Relaxed surfaces of CaLa5Se8 (I-4)

Miller indices refer to the conventional cell with roughly a = 9.1 Å, c = 9.1 Å. A slab's termination, or an adsorbate's site, needn't be the most stable one. Unless it was free, the lattice is the bulk crystal's, which may come from another functional.

A (112) slab (3 Ca, 15 La and 24 Se atoms), relaxed in RPBE with the first 18 atoms held:
42
Lattice="7.9562 0 0 0 12.975 0 0 0 26.6967" pbc="T T F"
Se 1.054 8.131 11.332
Se 4.948 1.627 11.366
Se 3.69 10.444 11.576
Se 7.603 12.311 11.622
Se 2.136 4.844 12.101
Se 6.11 4.86 12.191
La 0.008 2.45 12.596
La 3.931 7.273 12.658
Se 6.327 9.019 13.447
Se 2.326 0.664 13.524
La 1.288 10.525 13.505
La 5.225 12.19 13.576
La 3.936 3.244 14.023
Ca 7.914 6.488 14.023
Se 6.343 1.643 15.088
Se 2.282 8.115 15.121
Se 1.024 3.956 15.331
Se 4.937 5.824 15.377
Se 6.007 3.484 7.972
Se 2.008 6.234 7.986
Se 0.695 11.157 8.444
Se 4.736 11.482 8.4
La 2.693 9.023 8.926
La 6.662 0.724 8.956
La 3.774 4.318 9.594
La 7.771 5.34 9.629
Se 1.186 2.408 9.673
Se 5.148 7.234 9.704
Ca 2.626 12.821 10.161
La 6.557 9.833 10.279
Se 7.459 11.28 16.221
La 1.344 0.95 16.445
La 5.379 8.735 16.411
Se 3.509 11.436 16.374
La 6.591 4.034 17.171
La 2.537 5.716 17.248
Se 3.741 2.77 17.432
Ca 5.492 0.333 17.522
Se 7.704 6.967 17.618
La 1.493 9.432 17.624
Se 7.648 1.776 18.748
Se 3.743 7.954 18.778

A (112) slab (3 Ca, 15 La and 24 Se atoms), relaxed in RPBE with the first 22 atoms held:
42
Lattice="7.9562 0 0 0 12.975 0 0 0 26.6967" pbc="T T F"
Se 7.648 1.776 6.698
Se 3.743 7.954 6.669
Se 7.704 6.967 7.828
La 1.493 9.432 7.823
Ca 5.492 0.333 7.925
Se 3.741 2.77 8.015
La 2.537 5.716 8.199
La 6.591 4.034 8.276
La 1.344 0.95 9.002
La 5.379 8.735 9.036
Se 3.509 11.436 9.073
Se 7.459 11.28 9.226
Se 1.024 3.956 10.116
Se 4.937 5.824 10.069
Se 2.282 8.115 10.326
Se 6.343 1.643 10.359
La 3.936 3.244 11.424
Ca 7.914 6.488 11.424
Se 2.326 0.664 11.923
La 1.288 10.525 11.942
La 5.225 12.19 11.87
Se 6.327 9.019 11.999
La 3.955 7.259 12.834
La 0.027 2.438 12.87
Se 6.073 4.85 13.242
Se 2.083 4.868 13.318
Se 3.67 10.376 13.747
Se 7.591 12.341 13.698
Se 4.95 1.611 14.126
Se 1.032 8.142 14.164
La 6.549 9.848 15.116
Ca 2.64 12.807 15.226
Se 1.199 2.395 15.766
La 3.782 4.307 15.825
La 7.777 5.358 15.798
Se 5.156 7.242 15.75
La 6.673 0.722 16.476
La 2.691 9.024 16.516
Se 0.69 11.185 16.937
Se 4.72 11.469 16.985
Se 6.015 3.484 17.457
Se 2.019 6.227 17.452

A (112) slab with O added as an adsorbate (3 Ca, 15 La, 1 O and 24 Se atoms), relaxed in RPBE with the first 20 atoms held:
43
Lattice="7.9562 0 0 0 12.975 0 0 0 26.6967" pbc="T T F"
Se 6.007 3.484 6.722
Se 2.008 6.234 6.736
Se 0.695 11.157 7.194
Se 4.736 11.482 7.15
La 6.662 0.724 7.706
La 2.693 9.023 7.676
La 3.774 4.318 8.344
Se 1.186 2.408 8.423
La 7.771 5.34 8.379
Se 5.148 7.234 8.454
Ca 2.626 12.821 8.911
La 6.557 9.833 9.029
Se 4.948 1.627 10.116
Se 1.054 8.131 10.082
Se 3.69 10.444 10.326
Se 7.603 12.311 10.372
Se 2.136 4.844 10.851
Se 6.11 4.86 10.941
La 0.008 2.45 11.346
La 3.931 7.273 11.408
Se 6.343 9.074 12.22
La 5.167 12.236 12.274
La 1.257 10.599 12.353
Ca 0.063 6.514 12.5
Se 2.283 0.63 12.56
La 3.873 3.232 12.81
Se 6.297 1.671 13.731
Se 2.243 8.159 13.806
Se 0.978 4.064 14.005
Se 4.963 5.893 14.056
Se 3.813 11.272 14.815
Se 7.512 11.262 14.917
La 5.559 8.7 15.159
La 1.501 0.641 15.853
La 6.62 4.122 15.879
La 2.516 5.855 15.907
Se 3.76 2.892 16.13
Ca 5.493 0.396 16.202
Se 7.779 7.017 16.498
La 1.743 9.944 16.651
O 1.872 11.999 17.231
Se 3.863 7.978 17.462
Se 7.435 1.929 17.593

A (112) slab (3 Ca, 15 La and 24 Se atoms), relaxed in RPBE with the first 20 atoms held:
42
Lattice="7.9562 0 0 0 12.975 0 0 0 26.6967" pbc="T T F"
Se 6.007 3.484 6.722
Se 2.008 6.234 6.736
Se 0.695 11.157 7.194
Se 4.736 11.482 7.15
La 6.662 0.724 7.706
La 2.693 9.023 7.676
La 3.774 4.318 8.344
Se 1.186 2.408 8.423
La 7.771 5.34 8.379
Se 5.148 7.234 8.454
Ca 2.626 12.821 8.911
La 6.557 9.833 9.029
Se 4.948 1.627 10.116
Se 1.054 8.131 10.082
Se 3.69 10.444 10.326
Se 7.603 12.311 10.372
Se 2.136 4.844 10.851
Se 6.11 4.86 10.941
La 0.008 2.45 11.346
La 3.931 7.273 11.408
Se 6.336 9.125 12.285
La 1.209 10.556 12.267
La 5.135 12.206 12.326
Se 2.329 0.6 12.381
Ca 0.046 6.502 12.495
La 3.992 3.255 12.753
Se 6.409 1.592 13.757
Se 2.244 8.134 13.807
Se 1.061 3.943 14.001
Se 5.015 5.923 14.054
Se 7.605 11.303 15.114
La 5.579 8.733 15.247
Se 3.659 11.433 15.221
La 1.441 0.962 15.261
La 6.665 4.119 15.844
La 2.589 5.737 15.91
Se 3.826 2.823 16.107
Ca 5.601 0.392 16.268
La 1.631 9.403 16.396
Se 7.809 6.958 16.481
Se 7.715 1.897 17.479
Se 3.872 7.888 17.511

A (112) slab (2 Ca, 10 La and 16 Se atoms), relaxed in RPBE with the first 10 atoms held:
28
Lattice="7.9562 0 0 0 12.975 0 0 0 22.9411" pbc="T T F"
Ca 2.624 0 10.267
La 6.602 9.731 10.267
Se 1.054 8.131 11.332
Se 4.948 1.627 11.366
Se 3.69 10.444 11.576
Se 7.603 12.311 11.622
Se 2.136 4.844 12.101
Se 6.11 4.86 12.191
La 0.008 2.45 12.596
La 3.931 7.273 12.658
Se 5.903 3.416 7.955
Se 1.895 6.306 7.954
Se 4.736 11.474 8.432
Se 0.704 11.18 8.464
La 6.685 0.66 8.946
La 2.718 9.086 8.925
La 3.636 4.401 9.451
Se 1.185 2.433 9.587
La 7.66 5.26 9.566
Se 5.125 7.214 9.639
La 1.294 10.47 13.419
La 5.178 12.283 13.461
Ca 0.1 6.785 13.592
Se 6.381 9.235 13.627
La 4.126 3.015 13.721
Se 2.377 0.5 13.827
Se 2.286 8.105 14.937
Se 6.371 1.586 14.962

A (112) slab (2 Ca, 10 La and 16 Se atoms), relaxed in RPBE with the first 16 atoms held:
28
Lattice="7.9562 0 0 0 12.975 0 0 0 22.9411" pbc="T T F"
Se 6.371 1.586 6.729
Se 2.286 8.105 6.754
Se 2.377 0.5 7.864
La 4.126 3.015 7.97
Ca 0.1 6.785 8.099
Se 6.381 9.235 8.064
La 5.178 12.283 8.23
La 1.294 10.47 8.272
La 3.931 7.273 9.033
La 0.008 2.45 9.095
Se 6.11 4.86 9.5
Se 2.136 4.844 9.59
Se 3.69 10.444 10.116
Se 7.603 12.311 10.069
Se 4.948 1.627 10.326
Se 1.054 8.131 10.359
La 6.553 9.824 11.377
Ca 2.618 12.814 11.559
Se 5.132 7.233 12.03
Se 1.207 2.397 12.087
La 7.677 5.271 12.115
La 3.659 4.372 12.212
La 6.689 0.689 12.743
La 2.705 9.031 12.772
Se 0.693 11.151 13.247
Se 4.736 11.473 13.289
Se 5.928 3.432 13.74
Se 1.921 6.267 13.742

A (112) slab with H added as an adsorbate (2 Ca, 1 H, 10 La and 16 Se atoms), relaxed in RPBE with the first 16 atoms held:
29
Lattice="7.9562 0 0 0 12.975 0 0 0 22.9411" pbc="T T F"
Se 5.903 3.416 6.705
Se 1.895 6.306 6.704
Se 0.704 11.18 7.214
Se 4.736 11.474 7.182
La 6.685 0.66 7.696
La 2.718 9.086 7.675
La 3.636 4.401 8.201
Se 1.185 2.433 8.337
La 7.66 5.26 8.316
Se 5.125 7.214 8.389
Ca 2.624 0 9.017
La 6.602 9.731 9.017
Se 4.948 1.627 10.116
Se 1.054 8.131 10.082
Se 3.69 10.444 10.326
Se 7.603 12.311 10.372
Se 2.205 4.914 10.883
La 4.029 7.441 11.379
Se 6.141 4.955 11.456
La 0.152 2.318 11.642
La 1.289 10.428 12.167
La 5.234 12.205 12.208
Se 6.42 9.245 12.403
Se 2.427 0.29 12.548
Ca 0.253 6.735 12.452
La 3.919 2.954 12.562
H 1.684 3.113 13.16
Se 2.415 8.182 13.709
Se 6.24 1.493 13.788

A (112) slab with H added as an adsorbate (2 Ca, 1 H, 10 La and 16 Se atoms), relaxed in RPBE with the first 16 atoms held:
29
Lattice="7.9562 0 0 0 12.975 0 0 0 22.9411" pbc="T T F"
Se 6.371 1.586 6.729
Se 2.286 8.105 6.754
Se 2.377 0.5 7.864
La 4.126 3.015 7.97
Ca 0.1 6.785 8.099
Se 6.381 9.235 8.064
La 5.178 12.283 8.23
La 1.294 10.47 8.272
La 3.931 7.273 9.033
La 0.008 2.45 9.095
Se 6.11 4.86 9.5
Se 2.136 4.844 9.59
Se 3.69 10.444 10.116
Se 7.603 12.311 10.069
Se 4.948 1.627 10.326
Se 1.054 8.131 10.359
La 6.526 9.808 11.625
Ca 2.617 12.764 11.597
Se 1.192 2.347 12.012
Se 4.843 7.263 11.993
La 3.557 4.278 12.237
La 7.513 5.779 12.267
La 6.686 0.75 12.77
H 7.79 8.15 12.903
La 2.315 8.886 12.911
Se 0.668 11.293 13.332
Se 4.733 11.56 13.336
Se 5.941 3.57 13.678
Se 1.925 6.083 13.906

A (112) slab with OH added as an adsorbate (2 Ca, 1 H, 10 La, 1 O and 16 Se atoms), relaxed in RPBE with the first 16 atoms held:
30
Lattice="7.9562 0 0 0 12.975 0 0 0 22.9411" pbc="T T F"
Se 5.903 3.416 6.705
Se 1.895 6.306 6.704
Se 0.704 11.18 7.214
Se 4.736 11.474 7.182
La 6.685 0.66 7.696
La 2.718 9.086 7.675
La 3.636 4.401 8.201
Se 1.185 2.433 8.337
La 7.66 5.26 8.316
Se 5.125 7.214 8.389
Ca 2.624 0 9.017
La 6.602 9.731 9.017
Se 4.948 1.627 10.116
Se 1.054 8.131 10.082
Se 3.69 10.444 10.326
Se 7.603 12.311 10.372
Se 2.055 4.754 11.012
Se 6.274 4.87 11.042
La 0.099 2.22 11.352
La 4.008 7.259 11.661
La 1.292 10.484 12.148
La 5.163 12.306 12.196
Ca 0.122 6.802 12.408
Se 6.38 9.281 12.386
Se 2.428 0.57 12.605
La 4.236 3.303 12.613
O 4.322 5.57 13.442
Se 6.386 1.573 13.722
Se 2.21 8.247 13.796
H 3.787 5.923 14.177

A (112) slab with OH added as an adsorbate (2 Ca, 1 H, 10 La, 1 O and 16 Se atoms), relaxed in RPBE with the first 16 atoms held:
30
Lattice="7.9562 0 0 0 12.975 0 0 0 22.9411" pbc="T T F"
Se 5.903 3.416 6.705
Se 1.895 6.306 6.704
Se 0.704 11.18 7.214
Se 4.736 11.474 7.182
La 6.685 0.66 7.696
La 2.718 9.086 7.675
La 3.636 4.401 8.201
Se 1.185 2.433 8.337
La 7.66 5.26 8.316
Se 5.125 7.214 8.389
Ca 2.624 0 9.017
La 6.602 9.731 9.017
Se 4.948 1.627 10.116
Se 1.054 8.131 10.082
Se 3.69 10.444 10.326
Se 7.603 12.311 10.372
Se 2.323 4.944 10.744
Se 6.152 4.955 11.439
La 4.141 7.493 11.387
La 0.019 2.338 11.602
La 1.25 10.321 12.171
La 5.206 12.23 12.198
Se 6.4 9.324 12.426
La 3.827 2.998 12.548
Se 2.365 0.354 12.571
Ca 0.577 6.157 12.647
O 1.322 3.705 13.319
Se 2.446 8.078 13.713
Se 6.139 1.567 13.805
H 1.032 3.35 14.181

A (112) slab (2 Ca, 10 La and 16 Se atoms), relaxed in RPBE with the first 16 atoms held:
28
Lattice="7.9562 0 0 0 12.975 0 0 0 22.9411" pbc="T T F"
Se 5.903 3.416 6.705
Se 1.895 6.306 6.704
Se 0.704 11.18 7.214
Se 4.736 11.474 7.182
La 6.685 0.66 7.696
La 2.718 9.086 7.675
La 3.636 4.401 8.201
Se 1.185 2.433 8.337
La 7.66 5.26 8.316
Se 5.125 7.214 8.389
Ca 2.624 0 9.017
La 6.602 9.731 9.017
Se 4.948 1.627 10.116
Se 1.054 8.131 10.082
Se 3.69 10.444 10.326
Se 7.603 12.311 10.372
Se 2.156 4.778 11.177
La 0.078 2.264 11.395
Se 6.167 4.963 11.369
La 3.996 7.423 11.399
La 1.299 10.497 12.174
La 5.195 12.206 12.228
Se 6.405 9.258 12.406
Ca 0.218 6.797 12.45
Se 2.405 0.477 12.611
La 4.178 2.957 12.553
Se 2.386 8.236 13.722
Se 6.413 1.457 13.755

A (211) slab (2 Ca, 10 La and 16 Se atoms), relaxed in RPBE with the first 10 atoms held:
28
Lattice="7.9562 0 0 0.0426 13.001 0 0 0 22.894" pbc="T T F"
La 2.616 7.27 10.241
La 6.626 4.011 10.286
Se 4.223 2.38 11.319
Se 0.297 8.966 11.326
Se 1.587 4.713 11.62
Se 5.632 6.615 11.568
Se 7.136 12.208 12.103
Se 3.154 12.138 12.161
La 1.312 1.601 12.589
La 5.355 9.734 12.555
Se 7.594 10.591 7.848
Se 3.507 0.606 7.934
Se 4.542 5.472 8.453
Se 0.565 5.781 8.451
La 2.596 3.272 8.881
La 6.586 7.998 8.9
Ca 5.824 12.452 9.231
La 1.779 11.775 9.417
Se 0.172 1.544 9.561
Se 4.167 9.737 9.557
La 4.023 4.782 13.411
Ca 0.036 6.621 13.365
La 5.095 0.979 13.634
Se 6.819 3.484 13.59
Se 2.908 7.794 13.608
La 1.184 10.261 13.668
Se 2.924 2.479 14.948
Se 6.921 8.918 14.938

A (211) slab (2 Ca, 10 La and 16 Se atoms), relaxed in RPBE with the first 16 atoms held:
28
Lattice="7.9562 0 0 0.0426 13.001 0 0 0 22.894" pbc="T T F"
Se 2.924 2.479 6.696
Se 6.921 8.918 6.706
La 5.095 0.979 8.01
Se 2.908 7.794 8.036
La 1.184 10.261 7.976
Se 6.819 3.484 8.054
La 4.023 4.782 8.233
Ca 0.036 6.621 8.279
La 1.312 1.601 9.055
La 5.355 9.734 9.089
Se 3.154 12.138 9.483
Se 7.136 12.208 9.541
Se 1.587 4.713 10.024
Se 5.632 6.615 10.076
Se 4.223 2.38 10.325
Se 0.297 8.966 10.318
La 6.692 4.111 11.344
La 2.721 7.162 11.359
Se 0.183 1.571 12.064
Se 4.179 9.71 12.07
La 1.782 11.748 12.214
Ca 5.826 12.472 12.387
La 2.629 3.234 12.773
La 6.638 8.038 12.753
Se 4.583 5.454 13.202
Se 0.612 5.8 13.194
Se 3.504 0.572 13.715
Se 7.589 10.628 13.81

A (211) slab with H added as an adsorbate (2 Ca, 1 H, 10 La and 16 Se atoms), relaxed in RPBE with the first 16 atoms held:
29
Lattice="7.9562 0 0 0.0426 13.001 0 0 0 22.894" pbc="T T F"
Se 7.594 10.591 6.598
Se 3.507 0.606 6.684
Se 4.542 5.472 7.203
Se 0.565 5.781 7.201
La 2.596 3.272 7.631
La 6.586 7.998 7.65
Ca 5.824 12.452 7.981
La 1.779 11.775 8.167
Se 0.172 1.544 8.311
Se 4.167 9.737 8.307
La 6.626 4.011 9.036
La 2.616 7.27 8.991
Se 4.223 2.38 10.069
Se 0.297 8.966 10.076
Se 5.632 6.615 10.318
Se 1.587 4.713 10.37
Se 7.022 12.164 10.869
Se 3.222 12.021 11.175
La 5.239 9.569 11.317
La 1.23 1.495 11.564
Ca 0.071 6.697 12.107
La 3.995 4.819 12.16
Se 6.816 3.502 12.335
La 5.132 1.012 12.438
Se 2.863 7.837 12.356
La 0.999 10.522 12.549
H 0.868 12.802 13.149
Se 2.999 2.564 13.746
Se 6.828 8.886 13.695

A (211) slab with H added as an adsorbate (2 Ca, 1 H, 10 La and 16 Se atoms), relaxed in RPBE with the first 16 atoms held:
29
Lattice="7.9562 0 0 0.0426 13.001 0 0 0 22.894" pbc="T T F"
Se 2.924 2.479 6.696
Se 6.921 8.918 6.706
La 5.095 0.979 8.01
Se 2.908 7.794 8.036
La 1.184 10.261 7.976
Se 6.819 3.484 8.054
La 4.023 4.782 8.233
Ca 0.036 6.621 8.279
La 1.312 1.601 9.055
La 5.355 9.734 9.089
Se 3.154 12.138 9.483
Se 7.136 12.208 9.541
Se 1.587 4.713 10.024
Se 5.632 6.615 10.076
Se 4.223 2.38 10.325
Se 0.297 8.966 10.318
La 6.692 4.17 11.409
La 2.781 7.141 11.62
Se 0.172 1.598 11.976
Se 4.475 9.673 12.042
La 1.912 11.293 12.361
Ca 5.877 12.589 12.366
La 2.615 3.119 12.809
La 7.082 8.217 12.927
H 1.513 8.757 12.862
Se 4.572 5.311 13.275
Se 0.634 5.654 13.303
Se 3.454 0.427 13.694
Se 7.536 10.882 13.999

A (211) slab with H added as an adsorbate (2 Ca, 1 H, 10 La and 16 Se atoms), relaxed in RPBE with the first 16 atoms held:
29
Lattice="7.9562 0 0 0.0426 13.001 0 0 0 22.894" pbc="T T F"
Se 7.594 10.591 6.598
Se 3.507 0.606 6.684
Se 4.542 5.472 7.203
Se 0.565 5.781 7.201
La 2.596 3.272 7.631
La 6.586 7.998 7.65
Ca 5.824 12.452 7.981
La 1.779 11.775 8.167
Se 0.172 1.544 8.311
Se 4.167 9.737 8.307
La 6.626 4.011 9.036
La 2.616 7.27 8.991
Se 4.223 2.38 10.069
Se 0.297 8.966 10.076
Se 5.632 6.615 10.318
Se 1.587 4.713 10.37
Se 3.061 12.184 10.993
La 1.206 1.696 11.362
La 5.235 9.595 11.689
Se 7.226 12.218 11.652
Ca 0.025 6.535 12.114
La 4.021 4.772 12.163
Se 2.875 7.571 12.299
Se 6.772 3.465 12.37
La 4.967 0.972 12.483
La 1.394 10.154 12.602
H 3.661 10.342 13.225
Se 2.823 2.549 13.727
Se 7.055 8.692 13.788

A (211) slab (2 Ca, 10 La and 16 Se atoms), relaxed in RPBE with the first 16 atoms held:
28
Lattice="7.9562 0 0 0.0426 13.001 0 0 0 22.894" pbc="T T F"
Se 7.594 10.591 6.598
Se 3.507 0.606 6.684
Se 4.542 5.472 7.203
Se 0.565 5.781 7.201
La 2.596 3.272 7.631
La 6.586 7.998 7.65
Ca 5.824 12.452 7.981
La 1.779 11.775 8.167
Se 0.172 1.544 8.311
Se 4.167 9.737 8.307
La 6.626 4.011 9.036
La 2.616 7.27 8.991
Se 4.223 2.38 10.069
Se 0.297 8.966 10.076
Se 5.632 6.615 10.318
Se 1.587 4.713 10.37
Se 3.171 12.022 11.335
La 1.279 1.666 11.369
La 5.351 9.593 11.366
Se 7.208 12.24 11.508
Ca 7.97 6.487 12.15
La 4.014 4.844 12.179
Se 6.809 3.544 12.387
Se 2.905 7.719 12.405
La 5.039 1.069 12.497
La 1.132 10.13 12.571
Se 2.852 2.615 13.736
Se 6.868 8.658 13.739

A (211) slab (3 Ca, 15 La and 24 Se atoms), relaxed in r2SCAN+rVV10 with the first 16 atoms held:
42
Lattice="7.827 0 0 0.0444 12.7905 0 0 0 26.6516" pbc="T T F"
Se 6.75 4.606 11.507
Se 2.918 6.507 11.457
Se 0.505 11.922 12.036
Se 4.414 11.993 11.977
La 2.638 9.562 12.436
La 6.493 1.556 12.465
Se 4.12 3.275 13.3
Se 0.289 7.813 13.277
La 1.298 4.793 13.384
Ca 5.203 6.35 13.387
La 2.536 0.73 13.849
La 6.514 10.315 13.878
Se 0.244 2.39 14.934
Se 4.151 8.699 14.918
Se 5.497 0.102 15.145
Se 1.547 10.992 15.194
Se 4.475 10.655 7.849
Se 1.937 5.462 8.296
Se 5.792 5.776 8.349
La 3.787 7.931 8.805
La 7.679 3.523 8.854
Se 5.527 1.475 9.463
Se 1.377 9.693 9.517
Ca 2.835 12.398 9.596
La 6.506 11.231 9.736
La 3.963 4.015 10.158
La 0.065 7.104 10.216
Se 1.581 2.216 10.889
Se 5.484 8.78 11.189
Se 6.879 5.498 15.576
Se 3.073 5.433 16.139
La 5.047 2.953 16.157
La 1.277 7.994 16.41
Ca 0.007 0.061 16.939
La 3.941 11.181 17.006
Se 6.71 9.925 17.081
Se 2.712 1.266 17.18
La 5.309 7.305 17.5
La 0.818 3.966 17.56
Se 6.599 2.147 18.471
Se 3.094 8.922 18.556
Se 0.031 6.522 18.754

A (312) slab (5 Ca, 25 La and 40 Se atoms), relaxed in r2SCAN+rVV10 with the first 31 atoms held:
70
Lattice="7.827 0 0 2.6682 19.5279 0 0 0 29.0831" pbc="T T F"
La 1.298 8.187 12.043
Se 4.12 6.68 12.247
Se 5.542 16.474 12.242
La 2.594 0.131 12.626
Se 9.374 14.616 12.65
Se 4.151 12.312 12.812
La 2.536 4.285 13.266
Se 2.913 18.1 13.783
La 6.469 1.142 13.9
Se 8.071 6.12 14.018
Se 6.993 9.399 14.131
Se 3.085 9.341 14.203
La 9.117 11.802 14.166
Ca 7.827 16.684 14.166
La 3.922 15.155 14.458
Se 5.497 3.913 14.657
Se 6.744 13.648 14.662
La 5.217 7.099 15.041
Se 1.503 2.056 15.065
Se 6.775 19.28 15.227
La 5.16 11.253 15.681
Se 2.869 5.54 16.198
La 1.266 8.11 16.315
Se 2.868 13.088 16.433
Se 9.617 16.367 16.546
Ca 7.783 4.124 16.581
Se 5.709 16.308 16.618
La 3.914 18.77 16.581
La 3.877 2.594 16.873
Se 6.7 1.087 17.077
Se 8.121 10.881 17.072
Se 4.369 0.295 7.99
Se 5.371 4.104 8.89
La 4.104 6.775 9.34
Se 8.412 15.047 9.338
Ca 2.855 2.542 9.424
Se 4.487 14.695 9.408
La 6.418 17.306 9.373
La 6.416 1.219 9.699
Se 3.962 19.177 9.766
Se 3.135 9.599 9.865
Se 6.759 7.65 10.25
Se 1.682 5.295 10.33
La 2.513 12.668 10.286
La 2.668 16.723 10.878
Se 7.963 11.207 11.338
La 6.571 13.804 11.468
La 6.607 4.871 11.578
Se 8.109 18.602 11.55
Se 0.518 2.38 11.788
Se 4.435 2.386 11.828
Ca 5.271 9.647 11.799
Se 4.18 9.009 17.469
La 7.756 13.905 17.504
Se 6.747 6.737 17.565
La 7.799 18.238 17.957
La 3.572 15.13 18.661
Se 2.985 0.47 18.818
Ca 2.662 11.186 18.823
Se 5.368 12.454 18.837
La 3.897 6.267 18.978
Se 1.837 3.954 19.114
Se 5.761 3.754 19.185
La 6.554 9.565 19.222
Se 2.605 18.017 19.508
La 0.282 1.471 19.557
Se 1.472 8.252 19.589
Se 9.344 13.575 19.938
La 7.616 5.816 20.206
Se 5.477 7.603 21.101

A (231) slab (5 Ca, 25 La and 40 Se atoms), relaxed in r2SCAN+rVV10 with the first 30 atoms held:
70
Lattice="7.827 0 0 2.535 19.5456 0 0 0 29.1201" pbc="T T F"
La 3.869 9.435 12.078
Se 8.027 17.736 12.241
Se 6.731 8.008 12.316
Se 4.076 15.922 12.646
Ca 5.203 1.409 12.681
Se 6.706 13.696 12.818
La 5.217 5.568 13.294
Se 5.453 19.396 13.829
La 1.298 2.429 13.857
Se 2.869 7.351 14.062
Se 1.746 10.611 14.174
Se 5.664 10.702 14.188
La 3.846 13.147 14.193
La 2.492 18.006 14.205
La 6.449 16.42 14.49
Se 8.071 5.175 14.654
Se 9.31 14.993 14.729
Se 4.12 3.361 15.058
Ca 7.783 8.394 15.094
Se 6.75 1.135 15.231
La 7.797 12.553 15.707
Se 5.497 6.835 16.241
La 3.877 9.414 16.27
Se 5.448 14.336 16.475
La 3.89 0.586 16.606
La 2.536 5.445 16.618
Se 4.325 17.596 16.586
Se 8.243 17.687 16.601
La 6.493 3.859 16.903
Se 2.823 12.159 17.066
Se 6.983 1.605 7.996
Se 7.941 5.342 8.94
Se 3.075 16.449 9.318
La 6.673 8.005 9.363
Se 6.993 16.009 9.392
La 8.896 18.622 9.4
La 5.339 3.7 9.47
Se 3.919 0.934 9.789
La 1.235 2.525 9.752
Se 5.638 10.769 9.86
Se 1.517 8.932 10.243
Ca 5.002 14.093 10.321
Se 4.274 6.594 10.354
La 5.207 18.007 10.87
Se 2.706 12.513 11.372
La 9.105 15.122 11.382
Se 0.283 0.324 11.585
La 1.381 6.145 11.63
Se 7.016 3.589 11.847
Se 3.154 3.692 11.781
La 7.795 10.973 11.821
Se 1.508 2.474 17.078
Se 1.478 8.16 17.548
Se 6.7 10.32 17.45
Ca 2.448 15.162 17.526
La 0.014 0.027 17.948
La 6.123 16.476 18.648
Se 5.631 1.73 18.811
La 5.148 12.499 18.908
Se 7.912 13.756 18.886
La 6.417 7.619 18.998
Se 8.333 5.155 19.107
Se 4.391 5.226 19.204
La 9.059 10.829 19.22
Se 5.143 19.354 19.472
Ca 3.005 2.703 19.553
Se 4.022 9.621 19.673
Se 4.019 14.982 19.926
La 2.365 7.178 20.19
Se 8.011 8.873 21.143

A (110) slab (4 Ca, 20 La and 32 Se atoms), relaxed in r2SCAN+rVV10 with the first 18 atoms held:
56
Lattice="7.827 0 0 -2.6682 14.7796 0 0 0 28.4033" pbc="T T F"
Se -0.834 5.491 12.608
Se 3.085 5.582 12.592
Se 1.746 12.88 12.608
Se -2.163 12.971 12.592
La 2.638 0.437 13.423
La 5.217 7.826 13.423
Se 0.289 2.373 13.567
Se 2.869 9.762 13.567
Ca 5.203 3.695 14.202
Ca -0.044 11.085 14.202
Se 5.492 0.509 14.837
Se 0.244 7.898 14.837
La 1.298 5.043 14.98
La 3.877 12.433 14.98
Se 2.918 2.597 15.795
Se 4.12 6.317 15.811
Se 5.497 9.986 15.795
Se -1.128 13.707 15.811
Ca 5.039 14.532 8.267
Se 5.598 11.663 8.416
Se 2.964 4.175 8.499
La 3.939 1.519 8.915
La -1.202 8.911 8.917
Se 6.709 2.486 9.228
Se -0.035 6.3 9.335
Se 1.455 10.018 9.391
Se 2.619 13.681 9.35
La 5.142 5.088 10.244
Se 4.197 7.996 10.334
La -0.05 12.461 10.284
Se 1.553 0.588 10.394
La 1.161 3.749 10.826
La 3.791 11.124 10.874
La 1.327 7.857 11.666
La 6.516 0.487 11.825
Se 4.167 2.435 11.767
Se -1.068 9.829 11.774
La -0.027 1.387 16.604
Se 6.716 4.236 16.618
La 2.554 8.749 16.702
Se 1.5 11.679 16.65
La 3.891 0.105 17.545
La -1.351 7.519 17.549
Se 1.523 6.098 18.024
La 3.957 4.227 18.134
La -1.368 11.534 18.12
Se 4.067 13.466 18.121
Se 0.46 9.319 19.017
Se 4.421 9.461 19.041
Se 1.959 2.11 19.12
Se 5.872 1.88 19.16
La -0.137 4.192 19.438
La 2.373 11.431 19.516
Se 5.494 5.959 19.903
Se 0.117 13.336 20.009
Ca 0.335 0.103 20.12

A (121) slab (3 Ca, 15 La and 24 Se atoms), relaxed in r2SCAN+rVV10 with the first 18 atoms held:
42
Lattice="7.827 0 0 -0.0444 12.7905 0 0 0 26.5306" pbc="T T F"
Se 1.503 5.673 11.312
Se 5.448 11.997 11.336
Se 2.823 9.749 11.507
Se 6.7 7.891 11.563
Se 4.369 2.388 12.061
Se 0.461 2.474 12.093
Ca 2.579 0.036 12.547
La 6.469 4.874 12.559
Se 4.107 6.585 13.433
Se 0.25 11.08 13.38
La 1.245 8.032 13.468
La 5.116 9.644 13.488
La 6.501 0.816 13.894
La 2.594 4.005 13.933
Se 0.245 5.611 15.024
Se 4.082 12.077 14.999
Se 1.496 1.505 15.25
Se 5.447 3.362 15.194
Se 4.437 1.116 7.959
Se 0.505 3.737 7.998
Se 1.788 8.656 8.395
Se 5.697 9.076 8.416
Ca 7.692 6.45 8.902
La 3.743 11.198 8.901
La 6.628 1.92 9.592
La 2.69 2.962 9.598
Se 1.371 0.086 9.703
Se 5.291 4.798 9.682
La 3.872 7.348 10.138
La -0.014 10.271 10.216
Se 3.059 8.819 16.035
Se 6.991 8.844 15.95
Ca 5.127 6.274 16.224
La 1.208 11.374 16.244
La 3.882 1.599 17.071
La 7.742 3.302 17.08
Se 6.687 0.374 17.32
Se 2.76 4.512 17.302
La 5.04 10.666 17.43
La 1.073 6.997 17.452
Se 6.665 5.589 18.573
Se 2.81 12.098 18.615
